Relaxed crystal structures

Sr3Tc2O7 (I4/mmm), relaxed in HSE06:
{"group": "I4/mmm", "cell": {"a": 3.938, "c": 20.491}, "sites": [["Sr", "2a", 0, 0, 0], ["Sr", "4e", 0, 0, 0.1852], ["Tc", "4e", 0, 0, 0.4019], ["O", "2b", 0, 0, 0.5], ["O", "4e", 0, 0, 0.3042], ["O", "8g", 0, 0.5, 0.0972]]}

BaSrTc2O6 (I4/mmm), relaxed in HSE06:
{"group": "I4/mmm", "cell": {"a": 5.636, "c": 23.888}, "sites": [["Ba", "2a", 0, 0, 0], ["Ba", "4e", 0, 0, 0.167], ["Sr", "2b", 0, 0, 0.5], ["Sr", "4e", 0, 0, 0.3344], ["Tc", "4d", 0, 0.5, 0.25], ["Tc", "8g", 0, 0.5, 0.0833], ["O", "4c", 0, 0.5, 0], ["O", "8g", 0, 0.5, 0.1666], ["O", "8f", 0.25, 0.25, 0.25], ["O", "16m", 0.255, 0.255, 0.0833]]}

BaSr2Tc3O9 (I4/mmm), relaxed in HSE06:
{"group": "I4/mmm", "cell": {"a": 5.62, "c": 23.833}, "sites": [["Sr", "2a", 0, 0, 0], ["Ba", "4e", 0, 0, 0.1663], ["Sr", "2b", 0, 0, 0.5], ["Sr", "4e", 0, 0, 0.3341], ["Tc", "4d", 0, 0.5, 0.25], ["Tc", "8g", 0, 0.5, 0.0826], ["O", "4c", 0, 0.5, 0], ["O", "8g", 0, 0.5, 0.1663], ["O", "8f", 0.25, 0.25, 0.25], ["O", "16m", 0.2524, 0.2524, 0.0818]]}

KSr2OsTc2O9 (I4/mmm), relaxed in HSE06:
{"group": "I4/mmm", "cell": {"a": 5.566, "c": 23.535}, "sites": [["K", "4d", 0, 0.5, 0.25], ["Sr", "8g", 0, 0.5, 0.0841], ["Tc", "2a", 0, 0, 0], ["Tc", "2b", 0, 0, 0.5], ["Os", "4e", 0, 0, 0.1679], ["Tc", "4e", 0, 0, 0.332], ["O", "4e", 0, 0, 0.0842], ["O", "4e", 0, 0, 0.2486], ["O", "4e", 0, 0, 0.4159], ["O", "8h", 0.2498, 0.2498, 0], ["O", "16m", 0.2473, 0.2473, 0.1632]]}

Sr3Mn2Sc2As2O5 (I4/mmm), relaxed in HSE06:
{"group": "I4/mmm", "cell": {"a": 4.131, "c": 27.537}, "sites": [["Sr", "2b", 0, 0, 0.5], ["Sr", "4e", 0, 0, 0.3661], ["Sc", "4e", 0, 0, 0.0714], ["Mn", "4d", 0, 0.5, 0.25], ["As", "4e", 0, 0, 0.1936], ["O", "2a", 0, 0, 0], ["O", "8g", 0, 0.5, 0.0801]]}

Ba2Sr4ReTc5O18 (I4/mmm), relaxed in HSE06:
{"group": "I4/mmm", "cell": {"a": 5.624, "c": 23.841}, "sites": [["Ba", "4d", 0, 0.5, 0.25], ["Sr", "8g", 0, 0.5, 0.0831], ["Re", "2a", 0, 0, 0], ["Tc", "2b", 0, 0, 0.5], ["Tc", "4e", 0, 0, 0.1652], ["Tc", "4e", 0, 0, 0.3347], ["O", "4e", 0, 0, 0.0829], ["O", "4e", 0, 0, 0.2499], ["O", "4e", 0, 0, 0.4171], ["O", "8h", 0.2502, 0.2502, 0], ["O", "16m", 0.2501, 0.2501, 0.1637]]}

BaSr2Tc3O9 (Imma), relaxed in HSE06:
{"group": "Imma", "cell": {"a": 5.613, "b": 23.797, "c": 5.627}, "sites": [["Ba", "4e", 0, 0.25, 0.4994], ["Sr", "8h", 0, 0.0827, 0.5004], ["Tc", "4a", 0, 0, 0], ["Tc", "8h", 0, 0.165, 0.0012], ["O", "8h", 0, 0.0826, 0.034], ["O", "4e", 0, 0.25, 0.9818], ["O", "8g", 0.25, 0.9937, 0.25], ["O", "8g", 0.25, 0.1678, 0.25], ["O", "8g", 0.25, 0.8406, 0.25]]}

BaSr2Tc3O9 (P63/mmc), relaxed in HSE06:
{"group": "P6_3/mmc", "cell": {"a": 5.671, "c": 13.931}, "sites": [["Ba", "2b", 0, 0, 0.25], ["Sr", "4f", "1/3", "2/3", 0.0935], ["Tc", "2a", 0, 0, 0], ["Tc", "4f", "1/3", "2/3", 0.8417], ["O", "6h", 0.5077, 0.0154, 0.25], ["O", "12k", 0.8333, 0.6666, 0.0797]]}

BaSrTc2O6 (P4/mmm), relaxed in HSE06:
{"group": "P4/mmm", "cell": {"a": 3.985, "c": 7.964}, "sites": [["Ba", "1a", 0, 0, 0], ["Sr", "1b", 0, 0, 0.5], ["Tc", "2h", 0.5, 0.5, 0.2534], ["O", "1c", 0.5, 0.5, 0], ["O", "1d", 0.5, 0.5, 0.5], ["O", "4i", 0, 0.5, 0.2576]]}

BaSrTc2O6 (P63/mmc), relaxed in HSE06:
{"group": "P6_3/mmc", "cell": {"a": 5.701, "c": 9.5}, "sites": [["Sr", "2a", 0, 0, 0], ["Ba", "2c", "1/3", "2/3", 0.25], ["Tc", "4f", "1/3", "2/3", 0.6165], ["O", "6g", 0.5, 0, 0], ["O", "6h", 0.1759, 0.3518, 0.75]]}
